Relaxed structures: P21/m Ir4Si5(001) on F-43m ZnS(110)

5 cells of Ir4Si5(001) on 5 of ZnS(110), with [1-10] along [1-1-2]; the film is strained by +0.8% and −4.9% in the plane and +1.3% along its normal. The learned potential PET-MAD placed the film on the substrate, for up to three pairs of terminations. DFT then relaxed up to 6 Å on each side of the interface, with the rest of the substrate held and the rest of the film rigid, and the same atoms of each slab alone.

The interface (40 Ir, 50 S, 50 Si and 50 Zn atoms), relaxed in r2SCAN+rVV10:
190
Lattice="3.7975 5.3705 0 -11.3925 10.7409 0 0 0 44.8" pbc="T T F"
S -3.799 4.121 7.212
S -0.002 4.121 7.212
S -7.597 9.491 7.212
S -3.799 9.491 7.212
S -7.597 14.861 7.212
Zn -1.902 3.067 7.777
Zn 1.896 3.067 7.777
Zn -5.699 8.438 7.777
Zn -1.902 8.438 7.777
Zn -5.699 13.809 7.777
Zn -3.796 5.366 9.152
Zn 0.002 5.366 9.152
Zn -7.593 10.737 9.152
Zn -3.796 10.737 9.152
Zn -7.593 16.107 9.152
S -5.695 6.714 9.254
S -1.898 6.714 9.254
S 1.9 6.714 9.254
S -9.493 12.084 9.254
S -5.695 12.084 9.254
S -3.796 4.047 11.111
S 0.001 4.047 11.111
S -7.594 9.418 11.111
S -3.796 9.418 11.111
S -7.594 14.788 11.111
Zn -1.898 2.696 11.16
Zn 1.9 2.696 11.16
Zn -5.695 8.066 11.16
Zn -1.898 8.066 11.16
Zn -5.695 13.437 11.16
Zn 0 0 13.031
Zn -3.797 5.37 13.031
Zn 0 5.37 13.031
S -5.696 6.713 13.031
S -1.899 6.713 13.031
S 1.899 6.713 13.031
Zn -7.595 10.741 13.031
Zn -3.797 10.741 13.031
S -9.494 12.084 13.031
S -5.696 12.084 13.031
Zn -1.899 2.685 14.93
Zn 1.899 2.685 14.93
S -3.797 4.028 14.93
S 0 4.028 14.93
Zn -5.696 8.056 14.93
Zn -1.899 8.056 14.93
S -7.595 9.398 14.93
S -3.797 9.398 14.93
Zn -5.696 13.426 14.93
S -7.595 14.769 14.93
Zn 0 0 16.828
Zn -3.797 5.37 16.828
Zn 0 5.37 16.828
S -5.696 6.713 16.828
S -1.899 6.713 16.828
S 1.899 6.713 16.828
Zn -7.595 10.741 16.828
Zn -3.797 10.741 16.828
S -9.494 12.084 16.828
S -5.696 12.084 16.828
Zn -1.899 2.685 18.727
Zn 1.899 2.685 18.727
S -3.797 4.028 18.727
S 0 4.028 18.727
Zn -5.696 8.056 18.727
Zn -1.899 8.056 18.727
S -7.595 9.398 18.727
S -3.797 9.398 18.727
Zn -5.696 13.426 18.727
S -7.595 14.769 18.727
Zn 0.012 0.106 20.536
Zn 0.059 5.431 20.589
S -5.736 6.661 20.629
S -1.91 6.657 20.629
Zn -7.603 10.731 20.633
Zn -3.817 10.698 20.619
S -9.456 12.126 20.644
S -5.696 12.05 20.597
Zn -3.84 5.319 20.714
S 1.917 6.825 20.653
S -3.854 9.175 22.36
Zn -5.705 13.464 22.421
S -7.527 14.851 22.376
Zn -1.858 2.976 22.454
S 0.141 4.147 22.503
S -7.625 9.398 22.532
Zn -9.41 13.52 22.516
Zn -1.907 7.932 22.576
Zn -5.826 7.965 22.55
S -3.912 4.032 22.73
S -1.599 1.561 24.236
Zn -11.095 10.825 24.202
S -5.736 11.919 24.185
S -1.819 6.316 24.346
Zn -3.919 10.335 24.303
S -6.015 6.579 24.465
S -9.241 12.271 24.474
Zn 0.386 5.26 24.557
Zn -7.643 10.423 24.654
Zn -4.257 5.116 24.876
Si -1.362 2.396 26.231
Si -4.133 9.159 26.317
Si -5.816 12.406 26.272
Si -2.357 6.01 26.417
Si -7.254 15.388 26.352
Si -6.277 6.529 26.821
Si -9.384 12.712 26.75
Si 0.727 5.075 26.894
Si -7.617 9.663 26.927
Si -0.832 8.447 27.184
Ir -4.379 5.302 27.522
Ir -1.445 4.294 27.734
Ir -0.025 1.256 27.787
Ir -4.548 11.11 27.778
Ir 2.614 3.913 27.913
Ir 0.944 7.227 27.915
Ir -2.939 7.747 27.857
Ir -5.677 8.491 27.922
Ir -7.459 11.869 27.852
Ir -5.88 14.134 27.854
Si -7.77 7.789 28.841
Si -2.619 9.933 28.751
Si -9.421 10.914 28.783
Si 0.485 3.333 28.867
Si -1.085 6.44 28.881
Si -2.95 3.833 29.639
Si -6.01 10.402 29.613
Si 2.365 5.981 29.666
Si -4.475 7.143 29.662
Si -7.487 13.544 29.709
Ir -4.845 4.998 30.497
Ir 0.664 1.361 30.597
Ir -0.89 4.604 30.601
Ir -2.378 7.83 30.614
Ir -9.233 8.952 30.623
Ir -3.882 11.09 30.594
Ir -7.892 11.418 30.637
Ir 1.954 3.889 30.66
Ir 0.457 7.087 30.652
Ir -6.372 8.272 30.66
Si -1.245 2.473 31.513
Si -2.781 5.716 31.511
Si -4.254 8.975 31.53
Si -5.794 12.188 31.52
Si -7.34 15.383 31.54
Si 0.692 5.229 32.332
Si -6.143 6.303 32.332
Si -0.827 8.451 32.332
Si -7.662 9.525 32.332
Si -9.181 12.748 32.332
Ir 0.107 1.209 33.431
Ir 2.617 4.108 33.398
Ir -1.412 4.431 33.431
Ir -4.218 5.182 33.398
Ir 1.098 7.33 33.398
Ir -2.931 7.653 33.431
Ir -5.737 8.404 33.398
Ir -4.45 10.876 33.431
Ir -7.256 11.626 33.398
Ir -5.969 14.098 33.431
Si 0.528 3.345 34.046
Si -0.991 6.567 34.046
Si -7.826 7.641 34.046
Si -2.51 9.789 34.046
Si -9.345 10.863 34.046
Si -3.116 3.799 35.063
Si 2.2 5.947 35.063
Si -4.635 7.021 35.063
Si -6.154 10.243 35.063
Si -7.673 13.465 35.063
Si 0.81 1.502 35.808
Si -0.709 4.724 35.808
Si -2.228 7.946 35.808
Si -9.063 9.02 35.808
Si -3.747 11.168 35.808
Ir 1.443 3.764 36.163
Ir -0.076 6.986 36.163
Ir -6.912 8.06 36.163
Ir -1.595 10.208 36.163
Ir -8.431 11.282 36.163
Ir -2.363 3.972 37.248
Ir 2.954 6.12 37.248
Ir -3.882 7.194 37.248
Ir -5.401 10.417 37.248
Ir -6.92 13.639 37.248
Si -0.296 2.974 37.632
Si -1.815 6.196 37.632
Si -3.334 9.418 37.632
Si -10.169 10.492 37.632
Si -4.853 12.641 37.632

The strained slab of P21/m Ir4Si5(001) alone (40 Ir and 50 Si atoms), relaxed in r2SCAN+rVV10:
90
Lattice="3.7975 5.3705 0 -11.3925 10.7409 0 0 0 25.6" pbc="T T F"
Si -1.368 2.572 6.969
Si -4.2 9.123 7.201
Si -5.758 12.285 7.159
Si -2.579 5.804 7.379
Si -7.122 15.63 7.387
Si -0.962 8.447 8.047
Si -9.299 12.814 8.041
Si 0.668 5.225 8.088
Si -6.194 6.327 8.087
Si -7.702 9.562 8.088
Ir -0.067 1.418 8.665
Ir -1.383 4.322 8.725
Ir -3.049 7.699 8.705
Ir -4.537 10.967 8.71
Ir -5.979 14.104 8.735
Ir 2.578 4.155 8.843
Ir -4.327 5.168 8.81
Ir 0.916 7.371 8.754
Ir -5.821 8.456 8.805
Ir -7.417 11.704 8.76
Si -1.084 6.512 9.781
Si -7.864 7.668 9.837
Si -2.62 9.791 9.832
Si -9.47 10.903 9.791
Si 0.512 3.375 9.883
Si -2.95 3.879 10.607
Si 2.379 6.086 10.578
Si -4.473 7.12 10.605
Si -5.987 10.368 10.593
Si -7.499 13.582 10.618
Ir 0.682 1.432 11.537
Ir 0.473 7.134 11.549
Ir -2.362 7.831 11.537
Ir -3.899 11.107 11.548
Ir -7.888 11.458 11.544
Ir 1.99 3.967 11.597
Ir -0.88 4.667 11.559
Ir -4.869 4.996 11.564
Ir -6.363 8.245 11.577
Ir -9.218 8.966 11.553
Si -1.246 2.531 12.462
Si -2.786 5.737 12.477
Si -4.261 8.975 12.469
Si -5.81 12.209 12.466
Si -7.312 15.434 12.486
Si 0.694 5.258 13.275
Si -6.142 6.331 13.275
Si -0.825 8.48 13.275
Si -7.661 9.554 13.275
Si -9.18 12.776 13.275
Ir 2.619 4.136 14.341
Ir -4.217 5.21 14.341
Ir 1.1 7.358 14.341
Ir -5.736 8.432 14.341
Ir -7.255 11.655 14.341
Ir 0.108 1.237 14.375
Ir -1.411 4.46 14.375
Ir -2.93 7.682 14.375
Ir -4.449 10.904 14.375
Ir -5.968 14.127 14.375
Si 0.53 3.373 14.99
Si -0.989 6.596 14.99
Si -7.825 7.67 14.99
Si -2.508 9.818 14.99
Si -9.344 10.892 14.99
Si -3.115 3.827 16.007
Si 2.202 5.975 16.007
Si -4.634 7.05 16.007
Si -6.153 10.272 16.007
Si -7.672 13.494 16.007
Si 0.812 1.53 16.752
Si -0.707 4.753 16.752
Si -2.226 7.975 16.752
Si -9.062 9.049 16.752
Si -3.745 11.197 16.752
Ir 1.444 3.792 17.107
Ir -0.075 7.014 17.107
Ir -6.91 8.088 17.107
Ir -1.594 10.237 17.107
Ir -8.429 11.311 17.107
Ir -2.361 4.001 18.191
Ir 2.955 6.149 18.191
Ir -3.88 7.223 18.191
Ir -5.399 10.445 18.191
Ir -6.918 13.668 18.191
Si -0.294 3.002 18.575
Si -1.813 6.225 18.575
Si -3.332 9.447 18.575
Si -10.168 10.521 18.575
Si -4.851 12.669 18.575

The interface (40 Ir, 50 S, 50 Si and 50 Zn atoms), relaxed in r2SCAN+rVV10:
190
Lattice="3.7975 5.3705 0 -11.3925 10.7409 0 0 0 44.8" pbc="T T F"
S -3.799 4.121 7.171
S -0.002 4.121 7.171
S -7.597 9.491 7.171
S -3.799 9.491 7.171
S -7.597 14.861 7.171
Zn -1.902 3.067 7.736
Zn 1.896 3.067 7.736
Zn -5.699 8.438 7.736
Zn -1.902 8.438 7.736
Zn -5.699 13.809 7.736
Zn -3.796 5.366 9.111
Zn 0.002 5.366 9.111
Zn -7.593 10.737 9.111
Zn -3.796 10.737 9.111
Zn -7.593 16.107 9.111
S -5.695 6.714 9.213
S -1.898 6.714 9.213
S 1.9 6.714 9.213
S -9.493 12.084 9.213
S -5.695 12.084 9.213
Zn -1.898 2.696 11.119
Zn 1.9 2.696 11.119
S -3.796 4.047 11.07
S 0.001 4.047 11.07
Zn -5.695 8.066 11.119
Zn -1.898 8.066 11.119
S -7.594 9.418 11.07
S -3.796 9.418 11.07
Zn -5.695 13.437 11.119
S -7.594 14.788 11.07
Zn 0 0 12.99
Zn -3.797 5.37 12.99
Zn 0 5.37 12.99
S -5.696 6.713 12.99
S -1.899 6.713 12.99
S 1.899 6.713 12.99
Zn -7.595 10.741 12.99
Zn -3.797 10.741 12.99
S -9.494 12.084 12.99
S -5.696 12.084 12.99
Zn -1.899 2.685 14.888
Zn 1.899 2.685 14.888
S -3.797 4.028 14.888
S 0 4.028 14.888
Zn -5.696 8.056 14.888
Zn -1.899 8.056 14.888
S -7.595 9.398 14.888
S -3.797 9.398 14.888
Zn -5.696 13.426 14.888
S -7.595 14.769 14.888
Zn 0 0 16.787
Zn -3.797 5.37 16.787
Zn 0 5.37 16.787
S -5.696 6.713 16.787
S -1.899 6.713 16.787
S 1.899 6.713 16.787
Zn -7.595 10.741 16.787
Zn -3.797 10.741 16.787
S -9.494 12.084 16.787
S -5.696 12.084 16.787
Zn -1.899 2.685 18.686
Zn 1.899 2.685 18.686
S -3.797 4.028 18.686
S 0 4.028 18.686
Zn -5.696 8.056 18.686
Zn -1.899 8.056 18.686
S -7.595 9.398 18.686
S -3.797 9.398 18.686
Zn -5.696 13.426 18.686
S -7.595 14.769 18.686
Zn -3.755 5.448 20.512
Zn -3.781 10.774 20.54
S -5.721 12.027 20.539
Zn 3.764 5.346 20.581
S -5.69 6.743 20.573
S -1.844 6.734 20.569
S 1.896 6.705 20.579
S -9.542 12.057 20.606
Zn 0.021 5.313 20.682
Zn -7.655 10.706 20.663
Zn -5.665 13.429 22.34
Zn -1.825 2.758 22.416
S -3.718 4.081 22.364
Zn -5.728 8.168 22.408
Zn -1.862 8.194 22.377
S -3.792 9.445 22.432
S -7.667 14.569 22.359
Zn 1.741 2.559 22.592
S -7.637 9.423 22.646
S 0.011 4.081 22.68
Zn -3.486 5.548 24.085
S 1.891 6.571 24.15
S -5.579 6.675 24.193
Zn -7.643 15.878 24.169
S -1.701 6.949 24.256
Zn -3.763 10.739 24.344
S -5.63 12.122 24.325
S -9.552 11.877 24.441
Zn -0.036 5.405 24.909
Zn -8.234 9.97 25.005
Si -4.873 7.567 26.107
Si -3.38 4.403 26.248
Si -7.641 14.259 26.25
Si -1.368 1.567 26.267
Si -5.727 10.996 26.298
Ir -5.504 13.338 26.549
Ir -2.656 6.697 26.552
Ir -10.712 11.117 26.577
Ir -1.163 3.845 26.709
Ir -3.835 9.582 26.66
Ir -7.637 10.191 27.53
Ir 0.607 5.853 27.583
Ir -9.336 13.494 27.712
Ir -6.452 7.002 27.79
Ir -1.202 9.074 27.794
Si -7.192 12.465 28.003
Si -2.775 2.764 28.07
Si 2.747 5.003 28.061
Si -4.289 5.991 28.098
Si -5.626 9.18 28.117
Si -1.917 6.894 28.774
Si -10.163 11.296 28.849
Si -4.887 13.439 28.792
Si -0.301 3.731 28.86
Si -3.275 10.204 28.89
Si 1.35 6.292 29.781
Si -6.982 10.625 29.773
Si -8.484 13.854 29.83
Si -3.945 4.149 29.85
Si -5.469 7.392 29.878
Ir -2.018 3.048 30.448
Ir -0.747 5.574 30.447
Ir -5.044 9.545 30.45
Ir -9.062 9.863 30.449
Ir -6.574 12.753 30.438
Ir 0.815 2.353 30.488
Ir 3.295 5.256 30.459
Ir -3.55 6.288 30.466
Ir -2.223 8.756 30.527
Ir -3.766 12.027 30.501
Si 1.226 4.446 31.576
Si -5.61 5.52 31.576
Si -0.293 7.668 31.576
Si -7.129 8.742 31.576
Si -8.648 11.964 31.576
Si -0.608 1.78 32.359
Si -2.127 5.003 32.359
Si -3.646 8.225 32.359
Si -5.165 11.447 32.359
Si -6.684 14.669 32.359
Ir 1.486 2.548 33.251
Ir -2.51 2.891 33.282
Ir 2.807 5.039 33.282
Ir -0.033 5.771 33.251
Ir -4.028 6.113 33.282
Ir -6.869 6.845 33.251
Ir -1.552 8.993 33.251
Ir -5.547 9.335 33.282
Ir -8.388 10.067 33.251
Ir -7.066 12.558 33.282
Si -0.424 3.656 34.219
Si -1.943 6.878 34.219
Si -3.462 10.101 34.219
Si -10.298 11.175 34.219
Si -4.981 13.323 34.219
Si -3.825 4.222 35.026
Si 1.492 6.37 35.026
Si -5.344 7.444 35.026
Si -6.863 10.667 35.026
Si -8.382 13.889 35.026
Ir 0.909 2.339 36.022
Ir -0.61 5.561 36.022
Ir -2.129 8.783 36.022
Ir -8.964 9.857 36.022
Ir -3.648 12.005 36.022
Ir -1.918 3.101 36.097
Ir 3.398 5.25 36.097
Ir -3.437 6.324 36.097
Ir -4.956 9.546 36.097
Ir -6.475 12.768 36.097
Si 1.299 4.463 36.737
Si -5.537 5.537 36.737
Si -0.22 7.685 36.737
Si -7.056 8.759 36.737
Si -8.575 11.981 36.737
Si -0.684 1.728 37.661
Si -2.203 4.951 37.661
Si -3.722 8.173 37.661
Si -5.241 11.395 37.661
Si -6.76 14.617 37.661

The strained slab of P21/m Ir4Si5(001) alone (40 Ir and 50 Si atoms), relaxed in r2SCAN+rVV10:
90
Lattice="3.7975 5.3705 0 -11.3925 10.7409 0 0 0 25.6" pbc="T T F"
Si -4.871 7.66 7.023
Si -7.888 14.133 7.029
Si -3.186 4.602 7.137
Si -1.427 1.358 7.165
Si -5.963 11.066 7.227
Ir -1.104 3.62 7.512
Ir -2.725 6.873 7.511
Ir -4.012 9.76 7.528
Ir -10.832 10.874 7.52
Ir -5.738 13.369 7.525
Ir 1.852 2.701 8.63
Ir 0.535 5.908 8.582
Ir -6.512 6.982 8.641
Ir -1.12 9.127 8.588
Ir -7.852 10.212 8.57
Si -2.747 2.804 8.938
Si -7.345 12.476 8.942
Si 2.639 4.924 8.967
Si -4.322 6.025 8.96
Si -5.747 9.206 8.961
Si -0.336 3.75 9.711
Si -1.853 6.937 9.671
Si -3.349 10.145 9.717
Si -10.158 11.224 9.705
Si -4.906 13.412 9.696
Si -3.984 4.162 10.703
Si 1.352 6.319 10.718
Si -5.522 7.383 10.729
Si -7 10.614 10.706
Si -8.557 13.832 10.724
Ir -2.053 3.088 11.325
Ir 3.281 5.221 11.326
Ir -0.752 5.57 11.347
Ir -3.583 6.304 11.311
Ir -5.079 9.511 11.33
Ir -6.623 12.758 11.318
Ir 0.76 2.332 11.363
Ir -2.255 8.761 11.376
Ir -9.084 9.845 11.372
Ir -3.809 12.003 11.358
Si 1.189 4.433 12.454
Si -5.647 5.507 12.454
Si -0.33 7.655 12.454
Si -7.166 8.729 12.454
Si -8.685 11.952 12.454
Si -0.644 1.768 13.238
Si -2.163 4.99 13.238
Si -3.682 8.212 13.238
Si -5.201 11.434 13.238
Si -6.72 14.657 13.238
Ir 1.449 2.536 14.129
Ir -0.07 5.758 14.129
Ir -6.906 6.832 14.129
Ir -1.589 8.98 14.129
Ir -8.425 10.055 14.129
Ir -2.546 2.878 14.161
Ir 2.77 5.027 14.161
Ir -4.065 6.101 14.161
Ir -5.584 9.323 14.161
Ir -7.103 12.545 14.161
Si -0.461 3.644 15.098
Si -1.98 6.866 15.098
Si -3.499 10.088 15.098
Si -10.335 11.162 15.098
Si -5.018 13.31 15.098
Si -3.861 4.21 15.905
Si 1.455 6.358 15.905
Si -5.38 7.432 15.905
Si -6.899 10.654 15.905
Si -8.418 13.876 15.905
Ir 0.872 2.326 16.901
Ir -0.647 5.548 16.901
Ir -2.166 8.771 16.901
Ir -9.001 9.845 16.901
Ir -3.685 11.993 16.901
Ir -1.955 3.089 16.976
Ir 3.361 5.237 16.976
Ir -3.474 6.311 16.976
Ir -4.993 9.534 16.976
Ir -6.512 12.756 16.976
Si 1.262 4.45 17.616
Si -5.574 5.524 17.616
Si -0.257 7.672 17.616
Si -7.093 8.746 17.616
Si -8.612 11.969 17.616
Si -0.721 1.716 18.54
Si -2.24 4.938 18.54
Si -3.759 8.161 18.54
Si -5.278 11.383 18.54
Si -6.797 14.605 18.54

The interface (40 Ir, 50 S, 50 Si and 50 Zn atoms), relaxed in r2SCAN+rVV10:
190
Lattice="3.7975 5.3705 0 -11.3925 10.7409 0 0 0 43.2" pbc="T T F"
S -3.799 4.121 6.59
S -0.002 4.121 6.59
S -7.597 9.491 6.59
S -3.799 9.491 6.59
S -7.597 14.861 6.59
Zn -1.902 3.067 7.155
Zn 1.896 3.067 7.155
Zn -5.699 8.438 7.155
Zn -1.902 8.438 7.155
Zn -5.699 13.809 7.155
Zn -3.796 5.366 8.53
Zn 0.002 5.366 8.53
Zn -7.593 10.737 8.53
Zn -3.796 10.737 8.53
Zn -7.593 16.107 8.53
S -5.695 6.714 8.631
S -1.898 6.714 8.631
S 1.9 6.714 8.631
S -9.493 12.084 8.631
S -5.695 12.084 8.631
Zn -1.898 2.696 10.537
Zn 1.9 2.696 10.537
S -3.796 4.047 10.488
S 0.001 4.047 10.488
Zn -5.695 8.066 10.537
Zn -1.898 8.066 10.537
S -7.594 9.418 10.488
S -3.796 9.418 10.488
Zn -5.695 13.437 10.537
S -7.594 14.788 10.488
Zn 0 0 12.408
Zn -3.797 5.37 12.408
Zn 0 5.37 12.408
S -5.696 6.713 12.408
S -1.899 6.713 12.408
S 1.899 6.713 12.408
Zn -7.595 10.741 12.408
Zn -3.797 10.741 12.408
S -9.494 12.084 12.408
S -5.696 12.084 12.408
Zn -1.899 2.685 14.307
Zn 1.899 2.685 14.307
S -3.797 4.028 14.307
S 0 4.028 14.307
Zn -5.696 8.056 14.307
Zn -1.899 8.056 14.307
S -7.595 9.398 14.307
S -3.797 9.398 14.307
Zn -5.696 13.426 14.307
S -7.595 14.769 14.307
Zn 0 0 16.206
Zn -3.797 5.37 16.206
Zn 0 5.37 16.206
S -5.696 6.713 16.206
S -1.899 6.713 16.206
S 1.899 6.713 16.206
Zn -7.595 10.741 16.206
Zn -3.797 10.741 16.206
S -9.494 12.084 16.206
S -5.696 12.084 16.206
Zn -1.899 2.685 18.104
Zn 1.899 2.685 18.104
S -3.797 4.028 18.104
S 0 4.028 18.104
Zn -5.696 8.056 18.104
Zn -1.899 8.056 18.104
S -7.595 9.398 18.104
S -3.797 9.398 18.104
Zn -5.696 13.426 18.104
S -7.595 14.769 18.104
Zn -3.765 10.824 19.935
Zn -3.78 5.33 20.046
Zn -0.024 5.344 19.997
Zn 3.758 5.346 20.043
S -5.639 6.739 20.022
S -1.898 6.69 19.976
S 1.856 6.689 20.047
Zn -7.549 10.789 19.957
S -9.505 12.029 19.961
S -5.67 12.15 20.007
S -0.057 3.828 21.773
Zn -5.613 8.184 21.846
S -7.487 9.47 21.848
S -3.697 9.457 21.794
Zn -1.876 8.047 21.859
Zn -9.521 13.334 21.88
Zn -5.655 13.601 21.851
Zn -2.036 2.595 22.007
S -3.826 4.036 21.991
S -7.69 14.734 21.966
S -9.489 11.71 23.514
S -1.856 6.542 23.579
Zn -3.57 10.849 23.579
Zn -0.047 5.036 23.656
Zn -7.293 10.881 23.686
S -5.461 12.291 23.697
S -5.468 6.988 23.849
Zn 3.562 5.147 23.991
Zn -3.755 5.307 24.034
S 1.745 6.656 24.035
Ir -0.177 3.67 25.847
Si -6.602 6.9 25.837
Ir -9.962 11.22 25.834
Ir -4.98 13.35 25.843
Ir -1.842 7.107 25.907
Si -0.859 9.304 25.916
Ir -3.235 9.92 25.919
Si 0.362 6 25.992
Si -7.679 10.189 26.035
Si -9.305 13.554 25.953
Si -2.341 4.774 26.628
Si -7.074 14.376 26.566
Si -5.311 11.054 26.702
Si -3.915 7.871 26.819
Si -0.571 1.52 26.932
Si 0.874 4.126 27.817
Si -0.588 7.439 27.824
Si -7.572 8.396 27.771
Si -2.109 10.572 27.806
Si -8.836 11.654 27.845
Ir 1.357 6.269 28.267
Ir -5.609 7.363 28.34
Ir -3.933 4.182 28.422
Ir -6.923 10.473 28.439
Ir -1.208 3.415 28.52
Ir -10.94 10.779 28.503
Ir -5.877 13.143 28.522
Ir -8.605 13.829 28.466
Ir -2.672 6.652 28.55
Ir -4.183 9.797 28.579
Si 0.727 2.225 29.519
Si -0.755 5.513 29.544
Si -3.888 11.943 29.529
Si -2.253 8.742 29.553
Si -9.041 9.771 29.568
Si 2.705 4.981 30.339
Si -2.616 2.835 30.355
Si -4.141 6.066 30.354
Si -5.65 9.262 30.373
Si -7.181 12.498 30.377
Ir -0.527 3.583 31.27
Ir 0.797 6.078 31.263
Ir -2.046 6.805 31.27
Ir -6.038 7.152 31.263
Ir -0.722 9.3 31.263
Ir -3.565 10.028 31.27
Ir -7.557 10.374 31.263
Ir -10.4 11.102 31.27
Ir -5.084 13.25 31.27
Ir -9.076 13.596 31.263
Si -0.921 1.463 32.195
Si -2.44 4.686 32.195
Si -3.959 7.908 32.195
Si -5.478 11.13 32.195
Si -6.997 14.352 32.195
Si 1.036 4.184 33.014
Si -0.483 7.406 33.014
Si -7.319 8.48 33.014
Si -2.002 10.628 33.014
Si -8.838 11.703 33.014
Ir -1.102 3.377 34.03
Ir -3.886 4.131 34.038
Ir 1.431 6.279 34.038
Ir -2.621 6.599 34.03
Ir -5.405 7.353 34.038
Ir -4.141 9.821 34.03
Ir -6.924 10.575 34.038
Ir -10.976 10.895 34.03
Ir -5.659 13.043 34.03
Ir -8.443 13.798 34.038
Si 0.818 2.284 34.681
Si -0.701 5.506 34.681
Si -2.22 8.729 34.681
Si -9.055 9.803 34.681
Si -3.739 11.951 34.681
Si -2.676 2.803 35.87
Si 2.64 4.951 35.87
Si -4.195 6.025 35.87
Si -5.714 9.248 35.87
Si -7.233 12.47 35.87
Ir 1.765 2.73 36.643
Si -0.427 3.661 36.57
Ir 0.246 5.952 36.643
Si -1.946 6.883 36.57
Ir -6.589 7.026 36.643
Ir -1.273 9.175 36.643
Si -3.465 10.106 36.57
Ir -8.108 10.249 36.643
Si -10.3 11.18 36.57
Si -4.984 13.328 36.57

The strained slab of P21/m Ir4Si5(001) alone (40 Ir and 50 Si atoms), relaxed in r2SCAN+rVV10:
90
Lattice="3.7975 5.3705 0 -11.3925 10.7409 0 0 0 24" pbc="T T F"
Ir -0.179 3.807 6.646
Ir -1.51 6.784 6.611
Ir -8.354 7.952 6.627
Ir -3.217 10.257 6.634
Ir -9.911 11.099 6.596
Si 0.752 6.02 6.667
Si -6.1 7.115 6.717
Si -1.146 9.102 6.736
Si -7.684 10.241 6.677
Si -9.496 13.407 6.759
Si -0.802 1.488 7.376
Si -3.811 7.928 7.382
Si -5.424 11.15 7.395
Si -2.327 4.687 7.474
Si -6.766 14.326 7.494
Si 0.929 4.17 8.585
Si -0.549 7.325 8.574
Si -7.371 8.427 8.599
Si -2.138 10.611 8.577
Si -8.935 11.608 8.559
Ir -4.003 4.124 9.109
Ir -8.526 13.767 9.085
Ir 1.391 6.282 9.212
Ir -5.429 7.339 9.21
Ir -7.005 10.579 9.2
Ir -1.168 3.388 9.287
Ir -2.67 6.598 9.26
Ir -4.225 9.848 9.27
Ir -11.048 10.906 9.257
Ir -5.693 13.013 9.277
Si 0.776 2.265 10.27
Si -0.748 5.49 10.287
Si -2.285 8.711 10.264
Si -9.116 9.77 10.272
Si -3.762 11.928 10.293
Si -2.6 2.835 11.098
Si 2.728 4.973 11.089
Si -4.105 6.045 11.088
Si -5.631 9.277 11.101
Si -7.152 12.499 11.092
Ir -0.505 3.577 12.011
Ir 0.82 6.072 12.004
Ir -2.024 6.799 12.011
Ir -6.016 7.146 12.004
Ir -0.699 9.294 12.004
Ir -3.543 10.022 12.011
Ir -7.535 10.368 12.004
Ir -10.378 11.096 12.011
Ir -5.062 13.244 12.011
Ir -9.054 13.591 12.004
Si -0.899 1.457 12.936
Si -2.418 4.68 12.936
Si -3.937 7.902 12.936
Si -5.456 11.124 12.936
Si -6.975 14.347 12.936
Si 1.058 4.178 13.755
Si -0.461 7.4 13.755
Si -7.296 8.474 13.755
Si -1.98 10.622 13.755
Si -8.815 11.697 13.755
Ir -1.08 3.371 14.771
Ir -3.863 4.125 14.779
Ir 1.453 6.273 14.779
Ir -2.599 6.593 14.771
Ir -5.382 7.347 14.779
Ir -4.118 9.815 14.771
Ir -6.901 10.57 14.779
Ir -10.954 10.889 14.771
Ir -5.637 13.037 14.771
Ir -8.421 13.792 14.779
Si 0.84 2.278 15.422
Si -0.679 5.501 15.422
Si -2.198 8.723 15.422
Si -9.033 9.797 15.422
Si -3.717 11.945 15.422
Si -2.654 2.797 16.612
Si 2.663 4.945 16.612
Si -4.173 6.019 16.612
Si -5.692 9.242 16.612
Si -7.211 12.464 16.612
Si -0.405 3.655 17.311
Si -1.924 6.877 17.311
Si -3.443 10.1 17.311
Si -10.278 11.174 17.311
Si -4.962 13.322 17.311
Ir 1.787 2.724 17.384
Ir 0.268 5.946 17.384
Ir -6.567 7.021 17.384
Ir -1.251 9.169 17.384
Ir -8.086 10.243 17.384
